Relaxed structures: Ibam V6Si5(010) on Fm-3m SrO(100)

3 cells of V6Si5(010) on 8 of SrO(100), with [100] along [011]; the film is strained by +1.3% and −2.1% in the plane and +0.7% along its normal. The learned potential PET-MAD placed the film on the substrate, for up to three pairs of terminations. DFT then relaxed up to 6 Å on each side of the interface, with the rest of the substrate held and the rest of the film rigid, and the same atoms of each slab alone.

The interface (56 O, 60 Si, 56 Sr and 72 V atoms), relaxed in r2SCAN+rVV10:
244
Lattice="7.2816 0 0 0 14.5632 0 0 0 46.08" pbc="T T F"
Sr 0 0 6.697
Sr 3.64 0 6.697
Sr 0 3.641 6.697
Sr 3.64 3.641 6.697
Sr 0 7.282 6.697
Sr 3.64 7.282 6.697
Sr 0 10.922 6.697
Sr 3.64 10.922 6.697
O 1.819 1.816 6.768
O 5.46 1.816 6.768
O 1.819 5.457 6.768
O 5.46 5.457 6.768
O 1.819 9.098 6.768
O 5.46 9.098 6.768
O 1.819 12.738 6.768
O 5.46 12.738 6.768
O 3.639 0.001 9.248
O 7.28 0.001 9.248
Sr 1.821 1.822 9.247
Sr 5.462 1.822 9.247
O 3.639 3.642 9.248
O 7.28 3.642 9.248
Sr 1.821 5.463 9.247
Sr 5.462 5.463 9.247
O 3.639 7.283 9.248
O 7.28 7.283 9.248
Sr 1.821 9.104 9.247
Sr 5.462 9.104 9.247
O 3.639 10.924 9.248
O 7.28 10.924 9.248
Sr 1.821 12.744 9.247
Sr 5.462 12.744 9.247
Sr 0 0 11.829
Sr 3.641 0 11.829
O 1.82 1.82 11.829
O 5.461 1.82 11.829
Sr 0 3.641 11.829
Sr 3.641 3.641 11.829
O 1.82 5.461 11.829
O 5.461 5.461 11.829
Sr 0 7.282 11.829
Sr 3.641 7.282 11.829
O 1.82 9.102 11.829
O 5.461 9.102 11.829
Sr 0 10.922 11.829
Sr 3.641 10.922 11.829
O 1.82 12.743 11.829
O 5.461 12.743 11.829
O 0 0 14.403
O 3.641 0 14.403
Sr 1.82 1.82 14.403
Sr 5.461 1.82 14.403
O 0 3.641 14.403
O 3.641 3.641 14.403
Sr 1.82 5.461 14.403
Sr 5.461 5.461 14.403
O 0 7.282 14.403
O 3.641 7.282 14.403
Sr 1.82 9.102 14.403
Sr 5.461 9.102 14.403
O 0 10.922 14.403
O 3.641 10.922 14.403
Sr 1.82 12.743 14.403
Sr 5.461 12.743 14.403
Sr 0 0 16.977
Sr 3.641 0 16.977
O 1.82 1.82 16.977
O 5.461 1.82 16.977
Sr 0 3.641 16.977
Sr 3.641 3.641 16.977
O 1.82 5.461 16.977
O 5.461 5.461 16.977
Sr 0 7.282 16.977
Sr 3.641 7.282 16.977
O 1.82 9.102 16.977
O 5.461 9.102 16.977
Sr 0 10.922 16.977
Sr 3.641 10.922 16.977
O 1.82 12.743 16.977
O 5.461 12.743 16.977
O 3.647 0.004 19.549
Sr 1.79 1.81 19.522
O 0.107 3.638 19.512
Sr 5.538 5.442 19.522
Sr 1.803 5.463 19.511
Sr 5.487 9.089 19.512
O 7.172 10.92 19.535
Sr 1.744 12.733 19.519
Sr 5.476 12.751 19.506
O 7.25 0.018 19.561
Sr 5.505 1.845 19.58
O 3.559 3.637 19.573
O 0.029 7.3 19.562
O 3.636 7.286 19.552
Sr 1.784 9.12 19.571
O 3.723 10.918 19.566
O 5.537 5.455 21.845
O 1.751 12.733 21.839
O 5.539 1.982 21.987
O 1.741 9.263 21.967
Sr 3.777 3.651 22.092
Sr 3.755 7.181 22.08
Sr 3.493 10.937 22.085
Sr 3.541 14.466 22.07
Sr 7.196 0.062 22.396
Sr 0.092 7.345 22.367
Sr 0.049 10.983 22.488
Sr 7.219 3.712 22.562
O 1.805 1.542 22.737
O 1.744 5.539 22.697
O 5.538 12.801 22.685
O 5.494 8.82 22.75
V 1.998 5.671 24.56
V 5.283 12.912 24.551
V 2.039 1.325 24.661
V 5.282 8.596 24.67
Si 4.424 0.589 24.796
Si 4.462 5.426 24.753
Si 2.848 7.926 24.794
Si 2.812 12.727 24.75
Si 2.881 3.513 24.906
Si 4.36 10.768 24.904
V 5.276 2.868 25.041
V 1.938 10.199 25.049
V 6.373 5.637 26.238
V 6.444 10.462 26.244
V 0.898 12.883 26.241
V 6.378 0.883 26.273
V 0.826 3.192 26.263
V 0.881 8.161 26.266
V 3.651 2.013 26.75
V 3.671 6.83 26.807
V 3.618 9.296 26.761
V 3.595 14.107 26.826
V 3.646 4.466 26.935
V 3.616 11.746 26.929
Si 1.458 0.784 27.12
Si 1.453 5.68 27.101
Si 5.808 8.064 27.134
Si 5.814 12.953 27.097
Si 5.796 3.263 27.297
Si 1.472 10.54 27.317
Si 5.062 0.791 28.393
Si 2.191 3.18 28.39
Si 5.119 5.672 28.409
Si 2.204 8.068 28.389
Si 5.08 10.471 28.388
Si 2.148 12.948 28.411
V 0.002 2.003 28.785
V 0.04 4.455 28.778
V 0.015 6.869 28.779
V 7.263 9.282 28.783
V 7.228 11.74 28.79
V 7.251 14.15 28.766
V 2.794 0.786 29.495
V 4.459 3.232 29.532
V 2.8 5.653 29.464
V 4.472 8.07 29.491
V 2.811 10.515 29.534
V 4.467 12.931 29.47
V 5.475 0.804 30.726
V 1.793 3.231 30.725
V 5.475 5.658 30.726
V 1.793 8.086 30.725
V 5.475 10.512 30.726
V 1.793 12.94 30.725
Si 0.67 0.786 30.786
Si 6.596 3.249 30.788
Si 0.67 5.641 30.786
Si 6.596 8.104 30.788
Si 0.67 10.495 30.786
Si 6.596 12.958 30.788
Si 3.634 2.017 31.793
Si 3.636 4.444 31.791
Si 3.634 6.872 31.793
Si 3.636 9.299 31.791
Si 3.634 11.726 31.793
Si 3.636 14.153 31.791
Si 6.597 0.821 32.793
Si 0.669 3.21 32.793
Si 6.597 5.675 32.793
Si 0.669 8.065 32.793
Si 6.597 10.53 32.793
Si 0.669 12.919 32.793
V 1.793 0.801 32.854
V 5.476 3.228 32.858
V 1.793 5.655 32.854
V 5.476 8.082 32.858
V 1.793 10.51 32.854
V 5.476 12.937 32.858
V 4.452 0.801 34.082
V 2.815 3.233 34.081
V 4.452 5.655 34.082
V 2.815 8.087 34.081
V 4.452 10.51 34.082
V 2.815 12.942 34.081
V 7.273 2.015 34.778
V 7.274 4.441 34.767
V 7.273 6.869 34.778
V 7.274 9.296 34.767
V 7.273 11.724 34.778
V 7.274 14.15 34.767
Si 2.201 0.8 35.199
Si 5.065 3.232 35.202
Si 2.201 5.654 35.199
Si 5.065 8.086 35.202
Si 2.201 10.508 35.199
Si 5.065 12.94 35.202
Si 5.771 0.796 36.312
Si 1.493 3.232 36.314
Si 5.771 5.65 36.312
Si 1.493 8.086 36.314
Si 5.771 10.505 36.312
Si 1.493 12.941 36.314
V 3.632 2.013 36.854
V 3.63 4.444 36.869
V 3.632 6.867 36.854
V 3.63 9.298 36.869
V 3.632 11.722 36.854
V 3.63 14.152 36.869
V 0.836 0.805 37.284
V 6.429 3.23 37.292
V 0.836 5.659 37.284
V 6.429 8.084 37.292
V 0.836 10.513 37.284
V 6.429 12.938 37.292
V 5.346 0.791 38.686
V 1.924 3.236 38.689
V 5.346 5.646 38.686
V 1.924 8.091 38.689
V 5.346 10.5 38.686
V 1.924 12.945 38.689
Si 2.737 0.823 38.91
Si 4.519 3.212 38.91
Si 2.737 5.677 38.91
Si 4.519 8.066 38.91
Si 2.737 10.532 38.91
Si 4.519 12.921 38.91
Si 7.277 2.014 39.394
Si 7.279 4.444 39.409
Si 7.277 6.868 39.394
Si 7.279 9.298 39.409
Si 7.277 11.722 39.394
Si 7.279 14.152 39.409

The strained slab of Ibam V6Si5(010) alone (60 Si and 72 V atoms), relaxed in r2SCAN+rVV10:
132
Lattice="7.2816 0 0 0 14.5632 0 0 0 28" pbc="T T F"
Si 4.501 0.492 6.616
Si 2.768 3.635 6.616
Si 4.502 5.347 6.616
Si 2.768 8.49 6.615
Si 4.5 10.203 6.616
Si 2.769 13.342 6.617
V 2.06 1.241 6.912
V 5.21 2.887 6.912
V 2.063 6.096 6.911
V 5.207 7.742 6.912
V 2.053 10.948 6.914
V 5.214 12.597 6.912
V 6.386 0.865 8.241
V 0.885 3.262 8.241
V 6.385 5.719 8.241
V 0.885 8.12 8.241
V 6.387 10.575 8.24
V 0.886 12.97 8.24
V 3.635 2.064 8.609
V 3.635 6.919 8.61
V 3.636 11.773 8.608
V 3.635 4.492 8.844
V 3.635 9.346 8.844
V 3.635 14.2 8.844
Si 1.466 0.854 9.187
Si 5.805 3.274 9.187
Si 1.465 5.71 9.186
Si 5.805 8.128 9.186
Si 1.466 10.564 9.19
Si 5.805 12.983 9.187
Si 5.072 0.894 10.355
Si 2.198 3.235 10.354
Si 5.072 5.748 10.355
Si 2.198 8.089 10.354
Si 5.072 10.603 10.354
Si 2.198 12.943 10.354
V 7.276 2.064 10.749
V 7.276 6.918 10.749
V 7.276 11.773 10.75
V 7.276 4.492 10.752
V 7.275 9.346 10.752
V 7.276 14.2 10.753
V 2.811 0.839 11.468
V 4.46 3.29 11.466
V 2.811 5.693 11.467
V 4.46 8.144 11.466
V 2.811 10.547 11.468
V 4.46 12.999 11.466
Si 0.672 0.833 12.749
V 5.477 0.851 12.689
V 1.795 3.278 12.688
Si 0.672 5.688 12.749
V 5.477 5.705 12.689
V 1.795 8.133 12.688
Si 0.672 10.542 12.749
V 5.477 10.559 12.689
V 1.795 12.987 12.688
Si 6.598 3.296 12.75
Si 6.598 8.151 12.75
Si 6.598 13.005 12.75
Si 3.636 2.064 13.755
Si 3.638 4.491 13.754
Si 3.636 6.919 13.755
Si 3.638 9.345 13.754
Si 3.636 11.773 13.755
Si 3.638 14.2 13.754
V 1.795 0.848 14.816
Si 6.599 0.868 14.756
Si 0.67 3.257 14.755
V 5.478 3.275 14.82
V 1.795 5.702 14.816
Si 6.599 5.722 14.756
Si 0.67 8.112 14.755
V 5.478 8.129 14.82
V 1.795 10.557 14.816
Si 6.599 10.577 14.756
Si 0.67 12.966 14.755
V 5.478 12.984 14.82
V 4.453 0.848 16.044
V 2.817 3.28 16.044
V 4.453 5.702 16.044
V 2.817 8.134 16.044
V 4.453 10.557 16.044
V 2.817 12.989 16.044
V 7.275 2.062 16.741
V 7.275 4.488 16.729
V 7.275 6.916 16.741
V 7.275 9.342 16.729
V 7.275 11.771 16.741
V 7.275 14.197 16.729
Si 2.203 0.847 17.161
Si 5.067 3.279 17.164
Si 2.203 5.701 17.161
Si 5.067 8.133 17.164
Si 2.203 10.555 17.161
Si 5.067 12.987 17.164
Si 5.773 0.843 18.275
Si 1.495 3.279 18.277
Si 5.773 5.697 18.275
Si 1.495 8.133 18.277
Si 5.773 10.552 18.275
Si 1.495 12.988 18.277
V 3.634 2.06 18.816
V 3.632 4.491 18.832
V 3.634 6.915 18.816
V 3.632 9.345 18.832
V 3.634 11.769 18.816
V 3.632 14.199 18.832
V 0.838 0.852 19.246
V 0.838 5.706 19.246
V 0.838 10.56 19.246
V 6.431 3.277 19.255
V 6.431 8.131 19.255
V 6.431 12.986 19.255
V 5.347 0.839 20.648
V 5.347 5.693 20.648
V 5.347 10.547 20.648
V 1.926 3.283 20.652
V 1.926 8.138 20.652
V 1.926 12.992 20.652
Si 2.739 0.87 20.872
Si 4.521 3.259 20.873
Si 2.739 5.724 20.872
Si 4.521 8.113 20.873
Si 2.739 10.579 20.872
Si 4.521 12.968 20.873
Si 7.279 2.061 21.356
Si -0.001 4.49 21.371
Si 7.279 6.915 21.356
Si -0.001 9.345 21.371
Si 7.279 11.769 21.356
Si -0.001 14.199 21.371

The interface (56 O, 60 Si, 56 Sr and 72 V atoms), relaxed in r2SCAN+rVV10:
244
Lattice="7.2816 0 0 0 14.5632 0 0 0 46.08" pbc="T T F"
Sr 0 0 6.574
Sr 3.64 0 6.574
O 1.819 1.816 6.644
O 5.46 1.816 6.644
Sr 0 3.641 6.574
Sr 3.64 3.641 6.574
O 1.819 5.457 6.644
O 5.46 5.457 6.644
Sr 0 7.282 6.574
Sr 3.64 7.282 6.574
O 1.819 9.098 6.644
O 5.46 9.098 6.644
Sr 0 10.922 6.574
Sr 3.64 10.922 6.574
O 1.819 12.738 6.644
O 5.46 12.738 6.644
O 3.639 0.001 9.125
O 7.28 0.001 9.125
Sr 1.821 1.822 9.123
Sr 5.462 1.822 9.123
O 3.639 3.642 9.125
O 7.28 3.642 9.125
Sr 1.821 5.463 9.123
Sr 5.462 5.463 9.123
O 3.639 7.283 9.125
O 7.28 7.283 9.125
Sr 1.821 9.104 9.123
Sr 5.462 9.104 9.123
O 3.639 10.924 9.125
O 7.28 10.924 9.125
Sr 1.821 12.744 9.123
Sr 5.462 12.744 9.123
Sr 0 0 11.705
Sr 3.641 0 11.705
O 1.82 1.82 11.705
O 5.461 1.82 11.705
Sr 0 3.641 11.705
Sr 3.641 3.641 11.705
O 1.82 5.461 11.705
O 5.461 5.461 11.705
Sr 0 7.282 11.705
Sr 3.641 7.282 11.705
O 1.82 9.102 11.705
O 5.461 9.102 11.705
Sr 0 10.922 11.705
Sr 3.641 10.922 11.705
O 1.82 12.743 11.705
O 5.461 12.743 11.705
O 0 0 14.279
O 3.641 0 14.279
Sr 1.82 1.82 14.279
Sr 5.461 1.82 14.279
O 0 3.641 14.279
O 3.641 3.641 14.279
Sr 1.82 5.461 14.279
Sr 5.461 5.461 14.279
O 0 7.282 14.279
O 3.641 7.282 14.279
Sr 1.82 9.102 14.279
Sr 5.461 9.102 14.279
O 0 10.922 14.279
O 3.641 10.922 14.279
Sr 1.82 12.743 14.279
Sr 5.461 12.743 14.279
Sr 0 0 16.854
Sr 3.641 0 16.854
O 1.82 1.82 16.854
O 5.461 1.82 16.854
Sr 0 3.641 16.854
Sr 3.641 3.641 16.854
O 1.82 5.461 16.854
O 5.461 5.461 16.854
Sr 0 7.282 16.854
Sr 3.641 7.282 16.854
O 1.82 9.102 16.854
O 5.461 9.102 16.854
Sr 0 10.922 16.854
Sr 3.641 10.922 16.854
O 1.82 12.743 16.854
O 5.461 12.743 16.854
Sr 1.808 1.821 19.441
Sr 5.462 1.82 19.392
Sr 1.823 5.461 19.365
Sr 5.464 5.461 19.423
Sr 1.837 9.102 19.439
Sr 5.466 9.102 19.391
Sr 1.823 12.743 19.365
Sr 5.464 12.743 19.423
O 0.026 3.669 19.455
O 3.609 3.667 19.453
O 0.037 7.255 19.452
O 3.62 7.254 19.454
O 0.037 10.949 19.453
O 3.62 10.951 19.454
O 0.026 14.535 19.455
O 3.609 14.537 19.453
O 1.775 1.82 21.835
O 5.422 1.821 21.803
O 5.466 5.462 21.804
O 1.875 9.103 21.833
O 5.511 9.102 21.801
O 5.466 12.743 21.804
Sr 3.706 0.059 22.043
Sr 3.706 3.582 22.042
Sr 7.226 7.342 22.043
Sr 7.226 10.863 22.043
Sr 7.174 0.067 22.09
Sr 7.174 3.574 22.09
Sr 3.758 7.349 22.085
Sr 3.758 10.855 22.085
O 1.828 5.464 22.647
O 1.829 12.742 22.651
Si 1.834 5.463 24.341
Si 1.835 12.743 24.346
Si 1.891 0.61 24.927
Si 1.893 3.035 24.93
Si 1.784 7.891 24.93
Si 1.786 10.314 24.928
Si 6.517 1.826 25.238
Si 4.6 4.266 25.248
Si 6.359 6.659 25.248
Si 4.444 9.099 25.237
Si 6.357 11.556 25.247
Si 4.604 13.933 25.247
V 3.832 1.819 25.553
V 7.26 4.27 25.562
V 3.696 6.654 25.559
V 7.126 9.106 25.554
V 3.699 11.547 25.559
V 7.259 13.942 25.561
V 2.694 4.316 26.931
V 0.985 6.609 26.931
V 0.984 11.598 26.929
V 2.696 13.891 26.928
V 1.029 1.821 26.973
V 2.651 9.104 26.973
V 5.505 0.609 27.322
V 5.505 3.036 27.325
V 5.48 5.463 27.346
V 5.456 7.89 27.325
V 5.456 10.316 27.322
V 5.481 12.745 27.35
Si 3.358 1.824 27.916
Si 0.35 4.241 27.925
Si 3.329 6.684 27.924
Si 0.322 9.101 27.916
Si 3.329 11.528 27.924
Si 0.351 13.961 27.924
Si 6.91 1.822 29.027
Si 4.059 4.247 29.018
Si 6.902 6.679 29.019
Si 4.05 9.103 29.027
Si 6.902 11.528 29.018
Si 4.058 13.96 29.017
V 1.851 0.607 29.457
V 1.85 3.036 29.467
V 1.84 5.462 29.455
V 1.828 7.889 29.467
V 1.828 10.318 29.457
V 1.839 12.744 29.465
V 4.666 1.824 30.154
V 6.296 4.248 30.153
V 4.666 6.678 30.154
V 6.296 9.102 30.153
V 4.666 11.532 30.154
V 6.296 13.957 30.153
V 0.041 1.821 31.379
Si 2.517 1.804 31.439
V 3.64 4.249 31.378
Si 1.161 4.267 31.441
V 0.041 6.676 31.379
Si 2.517 6.658 31.439
Si 1.161 9.121 31.441
V 3.64 9.103 31.378
V 0.041 11.53 31.379
Si 2.517 11.513 31.439
Si 1.161 13.976 31.441
V 3.64 13.958 31.378
Si 5.483 0.607 32.444
Si 5.481 3.035 32.446
Si 5.483 5.462 32.444
Si 5.481 7.889 32.446
Si 5.483 10.316 32.444
Si 5.481 12.744 32.446
Si 1.163 1.839 33.446
Si 2.515 4.228 33.446
Si 1.163 6.693 33.446
Si 2.515 9.082 33.446
Si 1.163 11.547 33.446
Si 2.515 13.937 33.446
V 3.64 1.819 33.507
V 0.041 4.245 33.511
V 3.64 6.673 33.507
V 0.041 9.1 33.511
V 3.64 11.527 33.507
V 0.041 13.954 33.511
V 6.303 1.831 34.699
V 4.66 4.236 34.692
V 6.303 6.686 34.699
V 4.66 9.09 34.692
V 6.303 11.54 34.699
V 4.66 13.945 34.692
V 1.838 0.604 35.42
V 1.838 3.031 35.434
V 1.838 5.458 35.42
V 1.838 7.886 35.434
V 1.838 10.313 35.42
V 1.838 12.74 35.434
Si 4.044 1.784 35.846
Si 4.044 6.638 35.846
Si 4.044 11.493 35.846
Si 6.918 4.279 35.851
Si 6.918 9.134 35.851
Si 6.918 13.988 35.851
Si 0.36 1.805 36.973
Si 3.321 4.259 36.965
Si 0.36 6.659 36.973
Si 3.321 9.113 36.965
Si 0.36 11.514 36.973
Si 3.321 13.968 36.965
V 5.478 3.03 37.4
V 5.478 7.885 37.4
V 5.478 12.739 37.4
V 5.479 0.607 37.624
V 5.479 5.461 37.624
V 5.479 10.316 37.624
V 2.712 1.82 37.962
V 0.975 4.247 37.967
V 2.712 6.675 37.962
V 0.975 9.102 37.967
V 2.712 11.529 37.962
V 0.975 13.956 37.967
V 7.202 1.555 39.273
V 3.74 4.505 39.266
V 7.202 6.41 39.273
V 3.74 9.359 39.266
V 7.202 11.264 39.273
V 3.74 14.214 39.266
Si 4.61 2.113 39.566
Si 6.345 3.952 39.564
Si 4.61 6.968 39.566
Si 6.345 8.806 39.564
Si 4.61 11.822 39.566
Si 6.345 13.661 39.564

The strained slab of Ibam V6Si5(010) alone (60 Si and 72 V atoms), relaxed in r2SCAN+rVV10:
132
Lattice="7.2816 0 0 0 14.5632 0 0 0 28" pbc="T T F"
Si 1.848 0.61 6.661
Si 1.849 3.037 6.662
Si 1.848 5.464 6.661
Si 1.849 7.891 6.662
Si 1.848 10.319 6.661
Si 1.849 12.746 6.662
Si 6.436 1.823 7.057
Si 4.541 4.25 7.056
Si 6.436 6.677 7.057
Si 4.541 9.104 7.056
Si 6.436 11.532 7.057
Si 4.541 13.959 7.056
V 3.787 1.822 7.333
V 7.19 4.251 7.333
V 3.787 6.677 7.333
V 7.19 9.105 7.333
V 3.787 11.531 7.333
V 7.19 13.96 7.333
V 0.998 1.823 8.754
V 2.698 4.251 8.754
V 0.998 6.678 8.754
V 2.698 9.105 8.754
V 0.998 11.532 8.754
V 2.698 13.959 8.754
V 5.488 0.609 9.139
V 5.488 3.037 9.14
V 5.488 5.463 9.139
V 5.488 7.891 9.14
V 5.488 10.318 9.139
V 5.488 12.746 9.14
Si 3.343 1.825 9.717
Si 0.353 4.248 9.716
Si 3.343 6.68 9.717
Si 0.353 9.103 9.716
Si 3.343 11.534 9.717
Si 0.353 13.957 9.716
Si 6.913 1.824 10.827
Si 4.063 4.25 10.826
Si 6.913 6.678 10.827
Si 4.063 9.104 10.826
Si 6.913 11.533 10.827
Si 4.063 13.958 10.826
V 1.847 0.609 11.262
V 1.847 3.037 11.272
V 1.847 5.463 11.262
V 1.847 7.891 11.272
V 1.847 10.318 11.262
V 1.847 12.746 11.272
V 4.674 1.825 11.958
V 6.304 4.249 11.957
V 4.674 6.679 11.958
V 6.304 9.104 11.957
V 4.674 11.534 11.958
V 6.304 13.958 11.957
V 0.049 1.823 13.183
Si 2.525 1.805 13.243
Si 1.169 4.268 13.245
V 3.648 4.25 13.182
V 0.049 6.677 13.183
Si 2.525 6.66 13.243
Si 1.169 9.123 13.245
V 3.648 9.105 13.182
V 0.049 11.531 13.183
Si 2.525 11.514 13.243
Si 1.169 13.977 13.245
V 3.648 13.959 13.182
Si 5.491 0.609 14.248
Si 5.489 3.036 14.25
Si 5.491 5.463 14.248
Si 5.489 7.891 14.25
Si 5.491 10.318 14.248
Si 5.489 12.745 14.25
Si 1.171 1.84 15.25
Si 2.523 4.229 15.249
Si 1.171 6.694 15.25
Si 2.523 9.084 15.249
Si 1.171 11.549 15.25
Si 2.523 13.938 15.249
V 3.648 1.82 15.31
V 0.049 4.247 15.314
V 3.648 6.674 15.31
V 0.049 9.101 15.314
V 3.648 11.529 15.31
V 0.049 13.956 15.314
V 6.311 1.833 16.503
V 4.668 4.237 16.496
V 6.311 6.687 16.503
V 4.668 9.092 16.496
V 6.311 11.541 16.503
V 4.668 13.946 16.496
V 1.846 0.606 17.224
V 1.846 3.033 17.238
V 1.846 5.46 17.224
V 1.846 7.887 17.238
V 1.846 10.314 17.224
V 1.846 12.741 17.238
Si 4.052 1.785 17.65
Si 4.052 6.64 17.65
Si 4.052 11.494 17.65
Si 6.927 4.281 17.654
Si 6.927 9.135 17.654
Si 6.927 13.989 17.654
Si 0.369 1.806 18.776
Si 3.329 4.26 18.769
Si 0.369 6.66 18.776
Si 3.329 9.115 18.769
Si 0.369 11.515 18.776
Si 3.329 13.969 18.769
V 5.486 3.032 19.203
V 5.486 7.886 19.203
V 5.486 12.741 19.203
V 5.488 0.608 19.427
V 5.488 5.463 19.427
V 5.488 10.317 19.427
V 2.72 1.821 19.766
V 0.983 4.249 19.77
V 2.72 6.676 19.766
V 0.983 9.103 19.77
V 2.72 11.53 19.766
V 0.983 13.958 19.77
V 7.21 1.556 21.077
V 3.748 4.506 21.07
V 7.21 6.411 21.077
V 3.748 9.361 21.07
V 7.21 11.265 21.077
V 3.748 14.215 21.07
Si 4.619 2.115 21.37
Si 6.353 3.953 21.368
Si 4.619 6.969 21.37
Si 6.353 8.807 21.368
Si 4.619 11.824 21.37
Si 6.353 13.662 21.368
